Relaxed point defects in SiGe3 (P3m1)

Each is one defect in a periodic cell, named by the atoms that it adds and removes. Nearby atoms may have rearranged, and its site needn't be the most stable one. Unless it was free, the lattice is the bulk crystal's, which may come from another functional.

One Ge vacancy (Ge35Si12, charge +2), loosely relaxed in r2SCAN:
47
Lattice="7.8972 0 -6.5255 -3.9486 6.8392 -6.5255 3.9486 6.8392 6.5255" pbc="T T T"
Ge 2.045 7.998 -9.796
Ge 5.65 8.317 -9.792
Ge 3.932 4.551 -7.315
Ge 1.974 7.988 -7.32
Ge 5.876 8.025 -7.306
Si 5.907 5.712 -6.55
Si -1.982 5.727 -6.486
Si 1.972 5.705 -6.537
Si 7.886 9.132 -6.533
Si 5.912 12.511 -6.543
Si 3.928 9.114 -6.446
Ge 4.004 2.285 -4.11
Ge 6.035 5.567 -4.128
Ge 1.987 5.714 -4.116
Ge -2.061 5.884 -4.068
Ge 3.947 9.1 -4.055
Ge 7.895 9.115 -4.107
Ge -0.039 9.162 -4.118
Ge 5.94 12.563 -4.129
Ge 8.061 4.172 -3.317
Ge -0.026 4.615 -3.286
Ge 3.967 4.563 -3.278
Ge 9.87 7.924 -3.26
Ge 7.894 11.395 -3.26
Ge 1.976 1.141 -3.248
Ge 5.965 7.907 -3.244
Ge 1.914 7.979 -3.231
Ge 0.053 11.403 -3.235
Ge 3.953 11.41 -3.205
Ge 1.975 1.155 -0.765
Ge 7.899 4.498 -0.836
Ge -0.006 4.593 -0.784
Ge 3.949 4.572 -0.817
Ge 1.948 7.984 -0.781
Ge 5.914 7.965 -0.789
Ge 9.827 7.962 -0.759
Ge 0.007 11.414 -0.773
Ge 3.937 11.418 -0.756
Si -0.03 2.3 -0.079
Si 3.954 2.309 -0.007
Si 1.991 5.707 -0.007
Si 5.934 5.681 -0.036
Si 3.932 9.121 -0.014
Si 7.871 9.115 0.007
Ge 2.021 5.634 2.401
Ge 5.95 5.7 2.38
Ge 3.935 9.139 2.397

One Ge vacancy (Ge35Si12, charge -2), loosely relaxed in r2SCAN:
47
Lattice="7.8972 0 -6.5255 -3.9486 6.8392 -6.5255 3.9486 6.8392 6.5255" pbc="T T T"
Ge 4.078 4.705 -9.781
Ge 2.152 8.016 -9.783
Ge 5.914 7.972 -7.61
Ge 3.985 4.601 -7.308
Ge 1.997 8 -7.296
Si 3.963 2.297 -6.533
Si 7.919 2.308 -6.483
Si -1.986 5.713 -6.48
Si 1.981 5.699 -6.515
Si 5.937 5.791 -6.491
Si -0.059 9.065 -6.524
Si 4.026 9.068 -6.497
Si 7.803 9.079 -6.486
Si 5.926 12.53 -6.511
Ge 8.357 2.161 -4.052
Ge 4.043 2.255 -4.118
Ge 1.966 5.686 -4.089
Ge 5.948 5.703 -4.079
Ge -0.465 8.843 -4.105
Ge 3.851 9.118 -4.094
Ge 7.918 9.218 -4.079
Ge 5.96 12.561 -4.094
Ge -1.853 6.179 -4.047
Ge 7.893 4.47 -3.264
Ge -0.073 4.605 -3.289
Ge 1.779 7.981 -3.254
Ge -0.089 11.223 -3.264
Ge 3.949 4.55 -3.246
Ge 5.887 8.017 -3.237
Ge 9.872 7.978 -3.243
Ge 3.95 11.397 -3.244
Ge 1.929 1.119 -0.884
Ge 3.921 4.539 -0.771
Ge 7.91 4.52 -0.783
Ge -0.033 4.57 -0.804
Ge 1.911 7.983 -0.782
Ge 5.91 7.979 -0.772
Ge 9.896 7.985 -0.775
Ge -0.003 11.364 -0.778
Ge 3.929 11.427 -0.784
Si 1.946 5.697 0.02
Si 5.924 5.666 -0.004
Si 3.911 9.125 -0.014
Ge 5.874 5.609 2.404
Ge 1.949 5.694 2.445
Ge 3.942 9.146 2.399
Ge 5.929 7.931 3.198

One Ge vacancy (Ge35Si12, charge -4), loosely relaxed in r2SCAN:
47
Lattice="7.8972 0 -6.5255 -3.9486 6.8392 -6.5255 3.9486 6.8392 6.5255" pbc="T T T"
Ge 1.963 6.217 -10.511
Ge 5.763 8.019 -9.814
Ge 1.953 7.951 -7.608
Ge 3.903 4.547 -7.321
Ge 5.872 7.972 -7.326
Si 7.856 2.238 -6.457
Si 3.954 2.274 -6.464
Si 5.887 5.683 -6.514
Si 1.958 5.76 -6.502
Si 0.05 9.045 -6.507
Si 3.853 9.068 -6.518
Si 7.854 9.109 -6.524
Si 5.884 12.55 -6.446
Ge -2.028 5.7 -4.081
Ge 1.993 5.668 -4.084
Ge 5.9 5.661 -4.083
Ge -0.068 9.074 -4.088
Ge 3.946 9.151 -4.097
Ge 7.859 9.153 -4.102
Ge 4.379 2.039 -4.018
Ge 7.383 1.995 -3.995
Ge 2.122 1.188 -3.286
Ge 3.961 4.407 -3.285
Ge 7.861 4.408 -3.298
Ge -0.022 4.557 -3.256
Ge 5.904 7.959 -3.251
Ge -0.018 11.384 -3.26
Ge 4.07 11.484 -3.288
Ge 7.764 11.48 -3.289
Ge 1.972 7.974 -3.238
Ge 1.964 1.156 -0.789
Ge -0.033 4.517 -0.78
Ge 3.941 4.509 -0.791
Ge 7.896 4.538 -0.795
Ge 1.959 7.97 -0.767
Ge 5.928 7.973 -0.772
Ge 9.852 7.969 -0.844
Ge -0.045 11.412 -0.78
Ge 3.951 11.415 -0.791
Si 1.956 5.659 0.003
Si 5.904 5.671 0.017
Si 3.941 9.121 0.011
Si 1.951 12.532 0.013
Ge 1.908 5.661 2.423
Ge 3.988 9.106 2.427
Ge 5.926 5.697 2.451
Ge 1.964 7.982 3.228

One Ge vacancy (Ge35Si12, charge -3, atomic moments summing to 0.6 μB), loosely relaxed in r2SCAN:
47
Lattice="7.8972 0 -6.5255 -3.9486 6.8392 -6.5255 3.9486 6.8392 6.5255" pbc="T T T"
Ge 4.082 4.685 -9.798
Ge 2.146 8.023 -9.801
Ge 5.914 7.967 -7.616
Ge 3.974 4.591 -7.313
Ge 1.986 8 -7.308
Si 3.961 2.294 -6.523
Si 7.916 2.289 -6.473
Si -1.987 5.722 -6.462
Si 1.972 5.699 -6.52
Si 5.931 5.774 -6.502
Si -0.043 9.078 -6.494
Si 4.015 9.067 -6.506
Si 7.813 9.082 -6.509
Si 5.92 12.527 -6.517
Ge 4.024 2.266 -4.108
Ge 1.951 5.694 -4.092
Ge 5.953 5.694 -4.083
Ge -0.465 8.851 -4.051
Ge 3.879 9.099 -4.092
Ge 7.909 9.192 -4.091
Ge 5.949 12.55 -4.091
Ge 8.362 2.091 -4.03
Ge -1.918 6.226 -4.013
Ge 7.911 4.439 -3.279
Ge -0.102 4.634 -3.292
Ge 3.945 4.559 -3.256
Ge 1.812 7.999 -3.272
Ge 9.868 7.973 -3.253
Ge -0.058 11.247 -3.277
Ge 3.947 11.396 -3.256
Ge 5.914 8 -3.229
Ge 1.95 1.131 -0.87
Ge 3.927 4.535 -0.78
Ge 7.903 4.524 -0.791
Ge -0.028 4.557 -0.801
Ge 1.93 7.985 -0.79
Ge 5.917 7.98 -0.764
Ge 9.891 7.984 -0.779
Ge 0.008 11.383 -0.783
Ge 3.923 11.422 -0.786
Si 1.951 5.695 0.007
Si 5.919 5.668 0.001
Si 3.918 9.124 -0.004
Ge 5.871 5.637 2.412
Ge 1.956 5.684 2.434
Ge 3.932 9.157 2.412
Ge 5.927 7.961 3.208

One Si vacancy (Ge36Si11, charge -2), loosely relaxed in r2SCAN:
47
Lattice="7.8972 0 -6.5255 -3.9486 6.8392 -6.5255 3.9486 6.8392 6.5255" pbc="T T T"
Ge 3.97 4.575 -9.769
Ge 5.825 8.006 -9.771
Ge 3.972 4.58 -7.291
Ge 1.922 8.009 -7.317
Ge 5.903 7.975 -7.296
Si 4.067 2.279 -6.519
Si 1.983 5.707 -6.521
Si 5.995 5.686 -6.533
Si -1.963 5.766 -6.54
Si 3.939 9.148 -6.484
Ge 7.947 2.294 -4.573
Ge 3.961 2.272 -4.098
Ge -1.946 5.716 -4.116
Ge 1.959 5.683 -4.105
Ge 5.958 5.681 -4.109
Ge -0.039 9.1 -4.115
Ge 3.953 9.123 -4.084
Ge 7.92 9.134 -4.101
Ge 5.943 12.572 -4.108
Ge 6.021 1.202 -3.275
Ge 7.894 4.436 -3.252
Ge 3.957 4.564 -3.251
Ge 1.955 7.969 -3.251
Ge 0.002 11.388 -3.261
Ge 3.954 11.42 -3.255
Ge 1.965 1.136 -3.162
Ge -0.016 4.55 -3.177
Ge 5.948 7.965 -3.248
Ge 3.914 4.548 -0.778
Ge 7.918 4.595 -0.784
Ge 1.957 7.918 -0.788
Ge 5.981 7.976 -0.793
Ge 0.024 11.401 -0.783
Ge 3.939 11.409 -0.794
Ge 1.588 1.264 -0.661
Ge -0.074 4.199 -0.674
Ge 10.156 8.125 -0.748
Si 3.818 2.244 -0.007
Si 1.882 5.617 0.002
Si 5.928 5.697 0.008
Si 9.93 5.781 0.001
Si 0.009 9.123 0.009
Si 3.973 9.101 -0.032
Ge 1.944 5.688 2.422
Ge 5.918 5.728 2.414
Ge 3.982 9.136 2.365
Ge 2.011 7.978 3.302

One Si vacancy (Ge36Si11, charge -4), loosely relaxed in r2SCAN:
47
Lattice="7.8972 0 -6.5255 -3.9486 6.8392 -6.5255 3.9486 6.8392 6.5255" pbc="T T T"
Ge 3.968 4.574 -9.785
Ge 5.86 8.015 -9.773
Ge 3.975 4.548 -7.294
Ge 1.953 7.992 -7.319
Ge 5.916 7.955 -7.294
Si -1.983 5.807 -6.552
Si 6.009 5.644 -6.549
Si 1.985 5.699 -6.532
Si 3.936 9.109 -6.507
Si 7.889 9.131 -6.53
Ge 7.942 2.276 -4.493
Ge 3.953 2.249 -4.121
Ge -1.948 5.716 -4.12
Ge 1.96 5.677 -4.107
Ge 5.956 5.668 -4.115
Ge -0.022 9.102 -4.109
Ge 3.95 9.115 -4.096
Ge 7.928 9.12 -4.11
Ge 5.926 12.567 -4.122
Ge 6.032 1.201 -3.288
Ge 7.921 4.448 -3.259
Ge 3.967 4.548 -3.254
Ge 5.949 7.966 -3.26
Ge 3.957 11.415 -3.259
Ge 1.983 1.16 -3.161
Ge -0.005 4.549 -3.183
Ge 1.973 7.971 -3.249
Ge 9.897 7.978 -3.185
Ge 3.926 4.546 -0.76
Ge 7.919 4.567 -0.779
Ge 1.959 7.954 -0.777
Ge 5.935 7.997 -0.785
Ge -0.001 11.436 -0.774
Ge 3.926 11.421 -0.781
Ge -0.012 4.183 -0.668
Ge 10.186 8.167 -0.672
Ge 1.612 1.345 -0.634
Si 3.85 2.217 -0.018
Si 1.873 5.637 -0.018
Si 5.92 5.695 -0.007
Si 9.858 5.789 -0.03
Si 3.929 9.122 -0.018
Si 7.966 9.061 -0.038
Ge 1.941 5.708 2.411
Ge 5.916 5.736 2.417
Ge 3.954 9.114 2.391
Ge 3.95 4.566 3.263

One Si vacancy (Ge36Si11, charge -1, atomic moments summing to 0.6 μB), loosely relaxed in r2SCAN:
47
Lattice="7.8972 0 -6.5255 -3.9486 6.8392 -6.5255 3.9486 6.8392 6.5255" pbc="T T T"
Ge 3.961 4.573 -9.764
Ge 5.837 8.014 -9.836
Ge 3.965 4.566 -7.287
Ge 1.917 8.006 -7.321
Ge 5.892 7.996 -7.338
Si 4.07 2.269 -6.51
Si -1.951 5.739 -6.529
Si 1.972 5.701 -6.522
Si 5.964 5.709 -6.536
Si 3.932 9.151 -6.512
Ge 7.886 2.356 -4.522
Ge 3.954 2.274 -4.095
Ge -1.95 5.7 -4.1
Ge 1.954 5.68 -4.091
Ge 5.943 5.702 -4.113
Ge -0.028 9.108 -4.133
Ge 3.95 9.125 -4.103
Ge 7.915 9.124 -4.095
Ge 5.939 12.566 -4.113
Ge 5.998 1.194 -3.287
Ge 7.893 4.486 -3.254
Ge 3.96 4.564 -3.252
Ge 1.961 7.972 -3.259
Ge 3.954 11.416 -3.262
Ge 1.982 1.117 -3.175
Ge -0.004 4.524 -3.156
Ge 5.937 7.975 -3.247
Ge 0.006 11.382 -3.249
Ge 3.918 4.547 -0.781
Ge 7.9 4.593 -0.791
Ge 1.98 7.944 -0.792
Ge 5.981 7.968 -0.789
Ge 0.035 11.383 -0.77
Ge 3.944 11.399 -0.799
Ge 1.614 1.221 -0.701
Ge 10.127 8.045 -0.739
Ge -0.04 4.315 -0.621
Si 3.818 2.249 -0.022
Si 1.931 5.663 0.02
Si 5.92 5.692 0.007
Si 9.923 5.729 0
Si 0.009 9.107 0.001
Si 3.987 9.106 -0.014
Ge 1.961 5.696 2.441
Ge 5.913 5.713 2.413
Ge 3.989 9.121 2.388
Ge 2.02 7.981 3.307

One Si vacancy (Ge36Si11, charge -3, atomic moments summing to 0.6 μB), loosely relaxed in r2SCAN:
47
Lattice="7.8972 0 -6.5255 -3.9486 6.8392 -6.5255 3.9486 6.8392 6.5255" pbc="T T T"
Ge 3.972 4.577 -9.776
Ge 5.845 8.01 -9.773
Ge 3.975 4.573 -7.293
Ge 1.932 8.004 -7.313
Ge 5.908 7.968 -7.295
Si 4.042 2.262 -6.536
Si 1.982 5.704 -6.526
Si 6.004 5.668 -6.541
Si -1.972 5.786 -6.546
Si 3.936 9.135 -6.496
Ge 7.938 2.28 -4.522
Ge 3.957 2.259 -4.105
Ge -1.946 5.716 -4.118
Ge 1.959 5.679 -4.107
Ge 5.957 5.673 -4.111
Ge -0.031 9.1 -4.111
Ge 3.95 9.12 -4.089
Ge 7.92 9.128 -4.103
Ge 5.935 12.569 -4.11
Ge 6.026 1.2 -3.275
Ge 7.911 4.443 -3.258
Ge 3.963 4.556 -3.253
Ge 1.965 7.969 -3.252
Ge 5.947 7.964 -3.256
Ge 0.005 11.395 -3.262
Ge 3.956 11.418 -3.257
Ge 1.976 1.147 -3.167
Ge -0.009 4.551 -3.181
Ge 3.916 4.547 -0.769
Ge 7.919 4.588 -0.784
Ge 1.962 7.935 -0.784
Ge 5.966 7.985 -0.79
Ge 0.016 11.413 -0.778
Ge 3.932 11.415 -0.788
Ge 1.589 1.301 -0.654
Ge -0.046 4.185 -0.671
Ge 10.162 8.14 -0.72
Si 3.824 2.231 -0.012
Si 1.873 5.627 -0.007
Si 5.922 5.695 0
Si 9.901 5.781 -0.01
Si 0.002 9.123 0.004
Si 3.957 9.11 -0.026
Ge 1.945 5.696 2.419
Ge 5.917 5.73 2.414
Ge 3.971 9.127 2.377
Ge 2.009 7.982 3.31

One interstitial Ge atom (Ge37Si12, charge +2), relaxed in r2SCAN:
49
Lattice="7.8972 0 -6.5255 -3.9486 6.8392 -6.5255 3.9486 6.8392 6.5255" pbc="T T T"
Ge 3.95 4.521 -7.369
Ge 1.938 8.001 -7.367
Ge 5.954 7.993 -7.354
Si 1.92 5.663 -6.602
Si 5.964 5.658 -6.572
Si 3.94 9.168 -6.584
Ge 3.91 6.831 -5.327
Ge 3.953 2.256 -4.156
Ge 7.915 2.262 -4.141
Ge 1.895 5.647 -4.082
Ge -2 5.706 -4.146
Ge 5.99 5.651 -4.104
Ge -0.01 9.134 -4.141
Ge 7.934 9.118 -4.148
Ge 3.948 9.211 -4.112
Ge 5.928 12.537 -4.143
Ge 5.941 1.139 -3.307
Ge 1.99 1.154 -3.283
Ge -0.087 4.503 -3.265
Ge 3.96 4.518 -3.272
Ge 7.984 4.515 -3.27
Ge -1.957 7.973 -3.289
Ge 1.958 7.999 -3.27
Ge 5.964 7.997 -3.287
Ge 7.895 11.398 -3.3
Ge 3.938 11.494 -3.274
Ge 1.98 1.136 -0.827
Ge 0.04 4.513 -0.816
Ge 3.951 4.563 -0.807
Ge 7.896 4.622 -0.823
Ge 1.977 7.966 -0.809
Ge 5.919 7.985 -0.826
Ge 9.88 7.975 -0.824
Ge -0.008 11.409 -0.833
Ge 3.881 11.368 -0.828
Si 0.007 2.25 -0.024
Si 3.922 2.284 -0.019
Si 1.972 5.69 -0.036
Si 5.914 5.712 -0.037
Si 9.876 5.7 -0.028
Si 0.02 9.136 -0.031
Si 3.943 9.098 -0.034
Si 7.901 9.092 -0.035
Si 1.946 12.543 -0.025
Ge 1.986 5.704 2.375
Ge 5.905 5.728 2.371
Ge 3.954 9.09 2.372
Ge 3.963 4.569 3.236
Ge 1.995 7.967 3.244

One interstitial Ge atom (Ge37Si12, charge -2), loosely relaxed in r2SCAN:
49
Lattice="7.8972 0 -6.5255 -3.9486 6.8392 -6.5255 3.9486 6.8392 6.5255" pbc="T T T"
Ge 3.95 6.784 -11.972
Ge 3.958 4.564 -7.334
Ge 1.979 7.979 -7.318
Ge 5.882 7.951 -7.323
Si 3.919 9.129 -6.562
Si 7.884 2.259 -6.466
Si 2.01 5.694 -6.523
Si 5.915 5.689 -6.519
Si 7.863 9.06 -6.526
Si 5.887 12.528 -6.505
Ge 3.953 9.114 -4.154
Ge 3.936 2.294 -4.128
Ge 7.943 2.369 -4.08
Ge -1.849 5.592 -4.096
Ge 2.054 5.694 -4.128
Ge 5.928 5.705 -4.126
Ge 0.018 9.112 -4.119
Ge 7.893 9.077 -4.12
Ge 5.864 12.499 -4.104
Ge 5.931 1.151 -3.275
Ge -1.943 7.929 -3.273
Ge 2.004 7.979 -3.266
Ge 5.914 7.974 -3.251
Ge 7.91 11.365 -3.279
Ge 0.142 4.554 -3.174
Ge 3.99 4.557 -3.236
Ge 7.913 4.649 -3.23
Ge 9.878 8.018 -3.237
Ge 3.916 11.353 -3.216
Ge 1.998 1.16 -0.8
Ge 3.93 4.593 -0.762
Ge 7.851 4.593 -0.784
Ge 1.96 7.998 -0.791
Ge 5.865 8.001 -0.765
Ge 9.78 8.012 -0.784
Ge -0.025 11.339 -0.798
Ge 3.968 11.394 -0.758
Ge 0.021 4.573 -0.722
Si 3.971 2.3 -0.004
Si 1.956 5.749 0.025
Si 5.891 5.715 0.02
Si 7.816 9.156 -0.006
Si 1.984 12.5 0.035
Si 3.903 9.14 0.05
Ge 5.918 5.676 2.418
Ge 1.985 5.759 2.42
Ge 3.956 9.143 2.443
Ge 3.942 4.565 3.252
Ge 5.933 7.967 3.254

One interstitial Ge atom (Ge37Si12, charge -4), loosely relaxed in r2SCAN:
49
Lattice="7.8972 0 -6.5255 -3.9486 6.8392 -6.5255 3.9486 6.8392 6.5255" pbc="T T T"
Ge 3.979 4.504 -9.692
Ge 5.99 8.756 -7.57
Ge 3.835 4.112 -7.282
Ge 1.843 8.104 -7.349
Ge 4.525 6.868 -7.096
Si 2.17 5.783 -6.592
Si 7.81 2.288 -6.533
Si 3.86 9.15 -6.471
Si 5.945 12.479 -6.468
Si 5.83 5.091 -6.352
Si -1.931 5.764 -6.433
Ge 2.013 5.681 -4.187
Ge 0.086 9.205 -4.204
Ge 3.925 2.223 -4.123
Ge 7.866 2.304 -4.137
Ge 3.966 9.142 -4.102
Ge 7.903 9.104 -4.126
Ge 5.942 5.572 -4.041
Ge -1.972 5.731 -4.013
Ge 5.969 12.533 -4.048
Ge -1.907 8.118 -3.378
Ge 0.037 4.567 -3.281
Ge 5.916 7.913 -3.328
Ge 1.982 7.955 -3.3
Ge 1.945 1.148 -3.219
Ge 5.913 1.152 -3.247
Ge 3.922 4.516 -3.248
Ge 7.928 4.528 -3.15
Ge 9.858 7.953 -3.242
Ge 3.948 11.427 -3.203
Ge 5.751 7.896 -0.852
Ge 0.001 4.512 -0.822
Ge 3.873 4.581 -0.789
Ge 9.819 7.892 -0.76
Ge 1.976 7.961 -0.83
Ge 0.095 11.496 -0.754
Ge 1.907 1.156 -0.741
Ge 7.829 4.595 -0.701
Ge 4.02 11.504 -0.712
Si 3.846 2.355 -0.054
Si 1.906 5.715 0.019
Si 5.817 5.712 0.001
Si 7.749 8.765 0.049
Si 0.129 9.204 -0.002
Si 3.891 9.168 -0.022
Ge 1.962 5.675 2.418
Ge 5.919 5.737 2.406
Ge 3.921 9.109 2.399
Ge 3.971 4.608 3.301

One interstitial Ge atom (Ge37Si12, charge -1, atomic moments summing to 0.5 μB), loosely relaxed in r2SCAN:
49
Lattice="7.8972 0 -6.5255 -3.9486 6.8392 -6.5255 3.9486 6.8392 6.5255" pbc="T T T"
Ge 3.913 6.791 -11.958
Ge 3.952 4.573 -7.327
Ge 1.979 7.966 -7.307
Ge 5.91 7.979 -7.319
Si 3.901 2.319 -6.518
Si 7.891 2.299 -6.502
Si -1.943 5.689 -6.501
Si 1.985 5.677 -6.523
Si 5.922 5.704 -6.527
Si 3.926 9.115 -6.548
Si 7.896 9.079 -6.523
Si 5.862 12.516 -6.497
Ge 3.944 2.307 -4.119
Ge 7.92 2.356 -4.088
Ge -1.885 5.652 -4.088
Ge 2.008 5.681 -4.119
Ge 5.924 5.713 -4.127
Ge 0.027 9.127 -4.114
Ge 3.953 9.101 -4.138
Ge 7.909 9.092 -4.122
Ge 5.837 12.492 -4.097
Ge 2.004 1.131 -3.265
Ge 5.916 1.143 -3.261
Ge -1.939 7.976 -3.264
Ge 1.998 7.965 -3.267
Ge 5.933 7.982 -3.256
Ge 7.899 11.374 -3.27
Ge 0.092 4.53 -3.207
Ge 3.973 4.572 -3.239
Ge 7.893 4.632 -3.238
Ge 3.908 11.34 -3.201
Ge 2.01 1.171 -0.799
Ge 0.01 4.594 -0.756
Ge 3.936 4.594 -0.768
Ge 7.842 4.564 -0.799
Ge 1.98 7.985 -0.794
Ge 5.907 7.99 -0.775
Ge 9.799 8 -0.787
Ge -0.025 11.359 -0.793
Ge 3.966 11.36 -0.752
Si 3.977 2.308 -0.002
Si 1.96 5.733 0.018
Si 5.898 5.71 0.02
Si 3.943 9.108 0.042
Ge 1.972 5.731 2.421
Ge 5.921 5.682 2.427
Ge 3.968 9.113 2.44
Ge 3.944 4.573 3.26
Ge 1.988 7.995 3.282

One interstitial Si atom (Ge36Si13, charge +2), relaxed in r2SCAN:
49
Lattice="7.8972 0 -6.5255 -3.9486 6.8392 -6.5255 3.9486 6.8392 6.5255" pbc="T T T"
Ge 5.855 7.87 -9.859
Ge 5.957 10.3 -8.783
Ge 3.893 4.527 -7.358
Ge 1.915 7.932 -7.354
Ge 5.871 7.909 -7.33
Si 5.866 5.619 -6.573
Si -1.944 5.706 -6.556
Si 1.931 5.659 -6.553
Si 3.87 9.076 -6.557
Si 7.871 9.07 -6.55
Si 7.85 2.247 -6.514
Ge -1.996 5.58 -4.16
Ge 5.792 5.732 -4.179
Ge -0.01 9.067 -4.163
Si 7.82 2.235 -4.14
Ge 3.907 2.273 -4.144
Ge 1.927 5.661 -4.143
Ge 3.886 9.1 -4.148
Ge 7.851 9.089 -4.136
Ge 5.901 12.513 -4.149
Ge 5.886 1.124 -3.297
Ge 1.943 1.163 -3.266
Ge -0.016 4.503 -3.272
Ge 3.908 4.536 -3.279
Ge 7.756 4.55 -3.342
Ge 1.952 7.928 -3.275
Ge 5.871 7.981 -3.296
Ge 9.834 7.977 -3.258
Ge 3.954 11.367 -3.289
Ge 7.861 11.369 -3.293
Ge 1.929 1.14 -0.81
Ge -0.046 4.514 -0.81
Ge 3.902 4.543 -0.815
Ge 7.793 4.557 -0.811
Ge 1.942 7.943 -0.822
Ge 5.864 7.987 -0.84
Ge 9.821 7.974 -0.801
Ge 0.02 11.405 -0.766
Ge 3.929 11.364 -0.835
Si 3.903 2.263 -0.05
Si 1.919 5.658 -0.043
Si 5.837 5.727 -0.05
Si 9.817 5.692 -0.033
Si 3.891 9.093 -0.031
Si 7.835 9.094 -0.028
Ge 6.014 5.76 2.345
Ge 1.927 5.708 2.377
Ge 3.899 9.077 2.377
Ge 4.049 4.599 3.159

One interstitial Si atom (Ge36Si13, charge -2), relaxed in r2SCAN:
49
Lattice="7.8972 0 -6.5255 -3.9486 6.8392 -6.5255 3.9486 6.8392 6.5255" pbc="T T T"
Si 3.826 7.667 -11.102
Ge 3.892 4.586 -9.776
Ge 5.939 7.953 -9.758
Ge 1.93 7.928 -9.732
Ge 3.916 4.579 -7.301
Ge 1.934 7.996 -7.265
Ge 5.857 8.015 -7.292
Si 5.914 5.711 -6.552
Si 7.883 2.233 -6.53
Si 1.945 5.707 -6.499
Si -2.052 5.751 -6.462
Si 3.898 9.129 -6.485
Si 7.854 9.148 -6.529
Ge 3.967 2.284 -4.116
Ge -1.965 5.658 -4.063
Ge 1.987 5.694 -4.105
Ge 5.913 5.723 -4.131
Ge 0.049 9.14 -4.078
Ge 3.944 9.056 -4.082
Ge 7.883 9.142 -4.114
Ge 5.738 12.475 -4.032
Ge 2.018 1.125 -3.272
Ge 3.96 4.566 -3.256
Ge 0.044 4.553 -3.244
Ge 7.868 4.642 -3.195
Ge 2.009 7.955 -3.227
Ge 5.949 7.968 -3.234
Ge 3.833 11.294 -3.185
Ge 1.978 1.167 -0.823
Ge 0.008 4.547 -0.786
Ge 3.924 4.598 -0.775
Ge 7.878 4.574 -0.753
Ge 1.947 7.997 -0.756
Ge 5.901 7.993 -0.771
Ge 9.827 8.008 -0.808
Ge 3.881 11.429 -0.727
Ge -0.056 11.453 -0.749
Si 3.909 2.326 0.048
Si 5.904 5.709 0.02
Si 3.924 9.143 0.029
Si 7.864 9.134 -0.002
Si 1.945 5.714 0.066
Si 9.817 5.746 0.075
Ge 1.174 3.124 1.943
Ge 5.909 5.689 2.417
Ge 4.011 9.149 2.428
Ge 1.939 5.846 2.475
Ge 3.912 4.624 3.298
Ge 1.994 8.111 3.267

One interstitial Si atom (Ge36Si13, charge -4), loosely relaxed in r2SCAN:
49
Lattice="7.8972 0 -6.5255 -3.9486 6.8392 -6.5255 3.9486 6.8392 6.5255" pbc="T T T"
Ge 1.884 7.984 -9.681
Ge 3.951 4.551 -9.623
Ge 5.909 7.997 -9.61
Si 4.03 6.854 -7.614
Ge 3.897 4.156 -7.192
Ge 1.628 8.155 -7.229
Ge 6.353 8.189 -7.18
Si 2.168 5.809 -6.55
Si 5.818 5.819 -6.569
Si 4.006 8.931 -6.574
Si 7.736 2.314 -6.451
Si -1.883 5.799 -6.488
Si 5.944 12.439 -6.489
Ge 2.01 5.732 -4.153
Ge 5.896 5.7 -4.17
Ge 3.975 9.074 -4.173
Ge 3.895 2.208 -4.14
Ge -0.071 9.125 -4.105
Ge 7.951 9.161 -4.081
Ge 5.934 12.532 -4.051
Ge 7.844 2.249 -4.039
Ge -1.986 5.731 -4.048
Ge 3.936 4.518 -3.317
Ge 0.025 4.586 -3.273
Ge 7.878 4.561 -3.273
Ge 1.981 8.014 -3.285
Ge 5.957 7.961 -3.304
Ge 3.957 11.358 -3.261
Ge 9.884 7.976 -3.233
Ge -0.001 11.393 -3.218
Ge 7.893 4.441 -0.785
Ge -0.091 4.609 -0.78
Ge 3.831 4.578 -0.844
Ge 5.898 7.775 -0.83
Ge 9.85 7.858 -0.759
Ge 2.137 8.054 -0.807
Ge 4.094 11.492 -0.78
Ge 1.794 1.218 -0.742
Ge 0.127 11.515 -0.741
Si 3.655 2.416 0.028
Si 5.867 5.531 -0.003
Si 1.912 5.774 -0.036
Si 7.831 8.774 0.007
Si 4.086 9.15 -0.036
Si 0.337 9.304 0.07
Ge 1.967 5.703 2.403
Ge 5.905 5.664 2.41
Ge 3.951 9.131 2.391
Ge 5.882 7.962 3.298

One interstitial Si atom (Ge36Si13, charge -1, atomic moments summing to 0.5 μB), relaxed in r2SCAN:
49
Lattice="7.8972 0 -6.5255 -3.9486 6.8392 -6.5255 3.9486 6.8392 6.5255" pbc="T T T"
Si 3.846 7.703 -11.081
Ge 3.89 4.586 -9.777
Ge 1.928 7.937 -9.73
Ge 3.917 4.583 -7.304
Ge 1.935 7.987 -7.272
Ge 5.868 8.015 -7.289
Si 3.911 2.303 -6.517
Si -2.034 5.731 -6.491
Si 1.939 5.704 -6.502
Si 5.902 5.718 -6.532
Si 3.895 9.129 -6.497
Si 7.864 9.144 -6.524
Ge 3.966 2.293 -4.11
Ge -1.98 5.647 -4.096
Ge 1.97 5.701 -4.095
Ge 5.903 5.724 -4.116
Ge 0.046 9.148 -4.086
Ge 3.926 9.066 -4.085
Ge 7.886 9.145 -4.109
Ge 5.754 12.484 -4.041
Ge 2.025 1.125 -3.273
Ge 0.027 4.563 -3.234
Ge 3.951 4.571 -3.242
Ge 7.876 4.653 -3.2
Ge -1.933 7.936 -3.229
Ge 1.996 7.957 -3.214
Ge 5.936 7.983 -3.24
Ge 3.848 11.307 -3.199
Ge 1.988 1.15 -0.827
Ge -0.014 4.559 -0.774
Ge 3.921 4.596 -0.766
Ge 7.881 4.572 -0.757
Ge 5.899 7.996 -0.772
Ge 9.812 7.999 -0.796
Ge -0.05 11.442 -0.753
Ge 1.949 7.99 -0.749
Ge 3.894 11.409 -0.742
Si -0.01 2.219 -0.025
Si 3.915 2.318 0.035
Si 5.905 5.707 0.015
Si 3.924 9.133 0.038
Si 1.938 5.705 0.069
Si 9.822 5.732 0.065
Ge 1.176 3.127 1.912
Ge 5.903 5.686 2.419
Ge 4.007 9.151 2.444
Ge 1.947 5.854 2.484
Ge 3.913 4.623 3.304
Ge 1.997 8.111 3.281
